Relaxed structures: Fm-3m TbTe(100) on I-43d Cu15Si4(100)

5 cells of TbTe(100) on 1 of Cu15Si4(100), with [031] along [001]; the film is strained by −1.3% and −1.3% in the plane and +0.5% along its normal. The learned potential PET-MAD placed the film on the substrate, for up to three pairs of terminations. DFT then relaxed up to 6 Å on each side of the interface, with the rest of the substrate held and the rest of the film rigid, and the same atoms of each slab alone.

The interface (75 Cu, 20 Si, 20 Tb and 20 Te atoms), relaxed in r2SCAN+rVV10:
135
Lattice="9.5915 0 0 0 9.5915 0 0 0 38.4" pbc="T T F"
Cu 4.555 3.641 7.374
Cu 0.238 5.947 7.371
Cu 1.481 3.809 7.541
Cu 3.313 5.778 7.544
Si 2.956 1.911 7.585
Si 1.839 7.678 7.586
Cu 1.18 0.392 7.933
Cu 3.618 9.197 7.931
Cu 8.676 2.021 8.275
Cu 5.705 7.568 8.273
Cu 7.196 9.584 8.281
Cu 5.235 1.523 8.353
Cu 9.157 8.063 8.359
Cu 6.793 3.502 8.573
Cu 7.592 6.091 8.58
Si 9.169 4.313 8.962
Si 5.216 5.278 8.963
Cu 3.137 3.725 9.295
Cu 1.651 5.866 9.294
Cu 1.181 2.31 9.511
Cu 3.613 7.274 9.512
Si 9.158 0.394 9.884
Cu 3.273 1.1 9.906
Cu 1.526 8.492 9.906
Si 5.229 9.197 9.884
Cu 6.831 1.378 10.259
Cu 7.559 8.21 10.263
Cu 5.182 3.272 10.551
Cu 7.19 4.792 10.64
Cu 9.201 6.31 10.557
Cu 8.745 2.787 10.815
Cu 5.643 6.805 10.814
Cu 1.034 4.371 11.044
Cu 3.764 5.217 11.046
Cu 1.294 0.806 11.52
Si 2.809 2.819 11.496
Si 1.986 6.772 11.495
Cu 3.503 8.783 11.519
Cu 4.836 1.218 11.862
Cu 9.552 8.371 11.86
Cu 8.253 0.83 12.208
Cu 6.135 8.762 12.209
Si 6.767 2.826 12.294
Si 7.619 6.767 12.295
Cu 8.514 4.423 12.692
Cu 5.873 5.169 12.691
Cu 0.839 2.771 12.93
Cu 3.957 6.821 12.93
Cu 2.398 4.796 13.052
Cu 4.423 3.237 13.173
Cu 0.373 6.355 13.173
Cu 2.751 1.286 13.438
Cu 2.046 8.303 13.426
Si 0.442 0.437 13.845
Cu 6.341 1.049 13.864
Cu 8.05 8.537 13.861
Si 4.351 9.137 13.872
Cu 8.422 2.335 14.238
Cu 5.961 7.276 14.235
Cu 6.398 3.707 14.558
Cu 7.978 5.89 14.553
Si 0.43 4.363 14.672
Si 4.369 5.23 14.668
Cu 2.732 3.537 15.171
Cu 2.077 6.084 15.153
Cu 4.375 1.621 15.255
Cu 0.438 7.997 15.255
Cu 0.875 2.031 15.61
Cu 2.442 9.567 15.575
Cu 3.985 7.489 15.724
Cu 8.585 0.326 15.843
Cu 5.806 9.272 15.863
Si 6.835 1.916 16.141
Si 7.567 7.69 16.139
Cu 8.216 3.891 16.199
Cu 6.146 5.753 16.198
Cu 4.867 3.694 16.478
Cu 9.525 5.929 16.46
Si 2.861 2.02 17.206
Cu 1.309 3.914 17.224
Si 1.95 7.588 17.204
Cu 3.295 5.542 17.318
Cu 1.171 0.438 17.71
Cu 5.129 1.422 17.659
Cu 8.849 1.951 17.741
Cu 9.273 8.16 17.667
Cu 5.619 7.716 17.826
Cu 3.638 9.151 17.755
Cu 7.232 0.036 17.946
Cu 6.684 3.308 18.142
Cu 7.7 6.283 18.128
Si 8.875 4.231 18.448
Si 5.47 5.388 18.415
Cu 4.042 3.466 18.731
Cu 0.847 6.064 18.686
Tb 1.306 2.847 19.974
Tb 3.501 6.775 19.988
Tb 5.344 0.931 20.292
Tb 9.055 8.661 20.292
Tb 7.179 4.799 20.725
Te 2.4 0.014 21.145
Te 8.172 1.866 21.347
Te 4.114 3.78 21.312
Te 0.677 5.829 21.295
Te 6.231 7.734 21.352
Tb 2.405 0.002 24.247
Tb 8.16 1.902 24.345
Tb 4.299 3.84 24.323
Te 7.203 4.797 24.29
Tb 0.516 5.753 24.315
Tb 6.244 7.691 24.35
Te 5.272 0.971 24.508
Te 9.132 8.622 24.511
Te 1.438 2.868 24.578
Te 3.375 6.727 24.571
Te 2.406 0.002 27.362
Te 8.161 1.92 27.362
Te 4.324 3.839 27.362
Te 0.487 5.757 27.362
Te 6.242 7.675 27.362
Tb 5.287 0.964 27.961
Tb 1.451 2.882 27.961
Tb 7.206 4.801 27.961
Tb 3.369 6.719 27.961
Tb 9.124 8.637 27.961
Tb 2.409 0.001 30.339
Tb 8.164 1.92 30.339
Tb 4.328 3.838 30.339
Tb 0.491 5.756 30.339
Tb 6.246 7.674 30.339
Te 5.287 0.96 31.07
Te 1.45 2.878 31.07
Te 7.205 4.796 31.07
Te 3.369 6.715 31.07
Te 9.123 8.633 31.07

The strained slab of Fm-3m TbTe(100) alone (20 Tb and 20 Te atoms), relaxed in r2SCAN+rVV10:
40
Lattice="9.5915 0 0 0 9.5915 0 0 0 24" pbc="T T F"
Te 8.17 1.907 6.925
Te 4.334 3.825 6.925
Te 0.497 5.744 6.925
Te 6.252 7.662 6.925
Te 2.416 9.58 6.925
Tb 5.293 0.948 7.655
Tb 1.456 2.866 7.655
Tb 7.211 4.785 7.655
Tb 3.374 6.703 7.655
Tb 9.129 8.621 7.655
Tb 8.17 1.909 10.037
Tb 4.334 3.827 10.037
Tb 0.497 5.746 10.037
Tb 6.252 7.664 10.037
Tb 2.416 9.582 10.037
Te 5.293 0.95 10.68
Te 1.456 2.868 10.68
Te 7.211 4.787 10.68
Te 3.374 6.705 10.68
Te 9.129 8.623 10.68
Te 2.41 0.006 13.341
Te 8.165 1.924 13.341
Te 4.329 3.842 13.341
Te 0.492 5.761 13.341
Te 6.247 7.679 13.341
Tb 5.292 0.968 13.94
Tb 1.456 2.886 13.94
Tb 7.21 4.804 13.94
Tb 3.374 6.723 13.94
Tb 9.129 8.641 13.94
Tb 2.414 0.005 16.319
Tb 8.169 1.923 16.319
Tb 4.332 3.841 16.319
Tb 0.496 5.76 16.319
Tb 6.251 7.678 16.319
Te 5.292 0.964 17.049
Te 1.455 2.882 17.049
Te 7.21 4.8 17.049
Te 3.373 6.718 17.049
Te 9.128 8.637 17.049

The interface (75 Cu, 20 Si, 20 Tb and 20 Te atoms), relaxed in r2SCAN+rVV10:
135
Lattice="9.5915 0 0 0 9.5915 0 0 0 38.4" pbc="T T F"
Si 2.88 1.862 7.416
Si 1.917 7.727 7.423
Cu 1.45 3.809 7.469
Cu 3.342 5.773 7.472
Cu 1.123 0.365 7.773
Cu 3.674 9.225 7.773
Cu 8.742 2.052 8.135
Cu 5.644 7.538 8.138
Cu 7.195 9.588 8.126
Cu 5.163 1.646 8.273
Cu 9.226 7.943 8.275
Cu 6.845 3.504 8.506
Cu 7.543 6.084 8.504
Cu 3.465 3.65 8.788
Si 9.147 4.331 8.846
Si 5.239 5.258 8.846
Cu 1.325 5.934 8.782
Cu 1.258 2.338 9.384
Cu 3.535 7.247 9.382
Si 9.138 0.379 9.714
Si 5.248 9.213 9.714
Cu 3.267 1.063 9.77
Cu 1.529 8.529 9.772
Cu 6.863 1.411 10.073
Cu 7.524 8.176 10.072
Cu 5.193 3.275 10.43
Cu 9.194 6.316 10.43
Cu 7.193 4.795 10.531
Cu 8.816 2.789 10.688
Cu 5.57 6.802 10.688
Cu 1.116 4.441 10.809
Cu 3.68 5.151 10.811
Si 2.826 2.835 11.279
Si 1.969 6.758 11.279
Cu 1.275 0.815 11.366
Cu 3.52 8.774 11.364
Cu 4.852 1.21 11.699
Cu 9.534 8.38 11.699
Cu 8.242 0.831 12.043
Cu 6.146 8.761 12.043
Si 6.783 2.821 12.14
Si 7.604 6.772 12.138
Cu 8.514 4.423 12.522
Cu 5.873 5.169 12.522
Cu 0.839 2.771 12.761
Cu 3.957 6.821 12.761
Cu 2.398 4.796 12.882
Cu 4.423 3.237 13.004
Cu 0.373 6.355 13.004
Cu 2.771 1.321 13.242
Cu 2.025 8.271 13.242
Si 0.435 0.442 13.674
Cu 6.341 1.052 13.718
Cu 7.999 8.575 13.721
Si 4.367 9.182 13.675
Cu 8.402 2.315 14.031
Cu 5.954 7.254 14.08
Si 0.456 4.384 14.444
Cu 7.909 5.844 14.376
Cu 6.364 3.708 14.492
Si 4.37 5.229 14.501
Cu 2.765 3.468 14.936
Cu 2.014 6.114 14.952
Cu 0.373 7.984 15.045
Cu 4.415 1.616 15.137
Cu 2.368 0.043 15.315
Cu 3.934 7.588 15.396
Cu 0.831 2.048 15.498
Cu 8.571 0.346 15.7
Cu 5.83 9.28 15.724
Si 6.817 1.934 16.029
Cu 8.463 3.722 16
Si 7.511 7.642 16.011
Cu 6.089 5.717 16.101
Cu 9.366 5.929 16.269
Cu 4.757 3.661 16.473
Cu 1.403 4.081 16.859
Cu 3.42 5.664 16.884
Si 1.992 7.759 16.88
Si 2.885 1.998 17.05
Cu 9.259 8.13 17.444
Cu 3.772 9.285 17.366
Cu 1.193 0.381 17.55
Cu 5.246 1.586 17.713
Cu 8.672 1.873 17.711
Cu 6.836 3.751 17.746
Cu 5.567 7.666 17.686
Cu 7.204 9.527 17.799
Cu 7.641 6.248 18.11
Si 9.142 4.261 18.328
Cu 1.022 6.173 18.285
Si 5.304 5.415 18.379
Cu 3.43 3.803 18.606
Cu 1.234 2.514 18.768
Cu 3.358 7.098 18.796
Tb 3.477 0.946 19.925
Tb 9.176 8.816 20.028
Tb 7.394 3.018 20.317
Tb 1.476 4.8 20.675
Tb 5.401 6.731 20.884
Te 6.347 0.122 21.179
Te 2.452 7.803 21.17
Te 0.635 1.859 21.301
Te 4.397 3.697 21.267
Te 8.281 5.966 21.317
Tb 6.337 0.106 24.243
Tb 0.602 2.003 24.312
Tb 4.415 3.902 24.271
Te 1.541 4.891 24.258
Tb 8.25 5.862 24.307
Te 5.356 6.804 24.281
Tb 2.485 7.78 24.258
Te 7.309 2.974 24.388
Te 3.466 1.036 24.539
Te 9.209 8.731 24.495
Te 6.331 0.081 27.308
Te 0.576 1.999 27.308
Te 4.413 3.917 27.308
Te 8.249 5.835 27.308
Te 2.494 7.754 27.308
Tb 3.458 1.037 27.908
Tb 7.294 2.955 27.908
Tb 1.539 4.873 27.908
Tb 5.376 6.792 27.908
Tb 9.213 8.71 27.908
Tb 6.335 0.081 30.286
Tb 0.58 2 30.286
Tb 4.416 3.918 30.286
Tb 8.253 5.836 30.286
Tb 2.498 7.755 30.286
Te 3.457 1.041 31.016
Te 7.294 2.959 31.016
Te 1.539 4.878 31.016
Te 5.375 6.796 31.016
Te 9.212 8.714 31.016

The interface (75 Cu, 20 Si, 20 Tb and 20 Te atoms), relaxed in r2SCAN+rVV10:
135
Lattice="9.5915 0 0 0 9.5915 0 0 0 38.4" pbc="T T F"
Cu 0.243 6 7.349
Si 2.892 1.901 7.501
Cu 1.523 3.869 7.492
Cu 3.424 5.871 7.503
Si 1.838 7.703 7.552
Cu 3.636 9.232 7.825
Cu 1.166 0.41 7.951
Cu 7.119 0.099 8.222
Cu 8.754 2.044 8.234
Cu 5.711 7.58 8.219
Cu 9.094 8.127 8.244
Cu 5.13 1.662 8.388
Cu 7.585 6.077 8.47
Cu 6.842 3.484 8.637
Cu 3.552 3.698 8.828
Si 9.187 4.338 8.905
Si 5.287 5.309 8.932
Cu 1.745 5.753 9.203
Cu 3.595 7.338 9.449
Cu 1.278 2.455 9.469
Si 9.121 0.395 9.831
Si 5.215 9.226 9.81
Cu 3.218 1.062 9.851
Cu 1.465 8.458 9.858
Cu 7.511 8.195 10.149
Cu 6.818 1.409 10.221
Cu 9.257 6.401 10.394
Cu 5.21 3.33 10.557
Cu 7.248 4.886 10.595
Cu 8.772 2.782 10.749
Cu 5.576 6.818 10.797
Cu 3.671 5.175 10.887
Cu 0.987 4.431 11.032
Cu 1.275 0.829 11.433
Si 2.822 2.86 11.368
Si 1.987 6.773 11.421
Cu 3.496 8.788 11.465
Cu 4.82 1.223 11.784
Cu 9.526 8.386 11.804
Cu 6.15 8.78 12.136
Cu 8.251 0.844 12.15
Si 6.785 2.833 12.244
Si 7.633 6.776 12.207
Cu 8.514 4.423 12.619
Cu 5.873 5.169 12.619
Cu 0.839 2.771 12.858
Cu 3.957 6.821 12.858
Cu 2.398 4.796 12.979
Cu 4.423 3.237 13.101
Cu 0.373 6.355 13.101
Cu 2.773 1.314 13.338
Cu 2.052 8.292 13.389
Si 0.445 0.453 13.772
Cu 6.307 1.07 13.783
Cu 8.011 8.569 13.804
Si 4.357 9.182 13.776
Cu 8.388 2.304 14.13
Cu 5.942 7.247 14.167
Cu 7.897 5.836 14.419
Si 0.461 4.405 14.544
Cu 6.304 3.66 14.645
Si 4.355 5.239 14.608
Cu 2.72 3.43 14.985
Cu 0.396 7.981 15.147
Cu 2.052 6.055 15.191
Cu 4.436 1.689 15.274
Cu 2.383 0.118 15.465
Cu 3.903 7.579 15.517
Cu 0.801 2.066 15.639
Cu 5.779 9.252 15.738
Cu 8.594 0.325 15.796
Si 7.534 7.642 16.049
Si 6.803 1.823 16.097
Cu 8.485 3.699 16.075
Cu 6.176 5.647 16.156
Cu 9.289 5.944 16.349
Cu 4.5 3.837 16.652
Cu 1.426 4.181 16.943
Si 1.949 7.866 17
Si 2.837 2.063 17.2
Cu 3.375 6.109 17.524
Cu 3.792 9.284 17.549
Cu 5.526 7.567 17.617
Cu 9.242 8.182 17.57
Cu 1.17 0.441 17.709
Cu 6.766 3.606 17.667
Cu 5.167 1.643 17.817
Cu 8.562 1.821 17.819
Cu 7.073 9.453 17.818
Cu 7.666 6.351 18.243
Cu 0.974 6.206 18.336
Si 9.011 4.291 18.369
Si 5.394 5.261 18.401
Cu 1.056 2.608 18.828
Cu 3.135 4.019 18.787
Tb 3.167 1.196 20.101
Tb 8.849 9.091 20.119
Tb 6.958 3.412 20.372
Tb 4.889 7.089 20.378
Tb 0.993 5.033 20.81
Te 2.039 8.044 21.241
Te 5.996 0.424 21.251
Te 3.975 4.083 21.319
Te 0.236 2.127 21.399
Te 7.755 6.317 21.369
Tb 5.88 0.38 24.314
Te 1.074 5.185 24.332
Tb 2.032 8.073 24.309
Tb 0.141 2.292 24.394
Tb 3.954 4.203 24.352
Tb 7.776 6.149 24.372
Te 6.845 3.258 24.455
Te 4.898 7.096 24.485
Te 3.013 1.332 24.593
Te 8.753 9.015 24.595
Te 5.879 0.378 27.385
Te 0.124 2.296 27.385
Te 3.96 4.215 27.385
Te 7.797 6.133 27.385
Te 2.042 8.051 27.385
Tb 3.005 1.334 27.985
Tb 6.842 3.253 27.985
Tb 1.087 5.171 27.985
Tb 4.924 7.089 27.985
Tb 8.76 9.007 27.985
Tb 5.882 0.379 30.363
Tb 0.128 2.297 30.363
Tb 3.964 4.215 30.363
Tb 7.801 6.134 30.363
Tb 2.046 8.052 30.363
Te 3.005 1.338 31.093
Te 6.841 3.257 31.093
Te 1.087 5.175 31.093
Te 4.923 7.093 31.093
Te 8.76 9.012 31.093
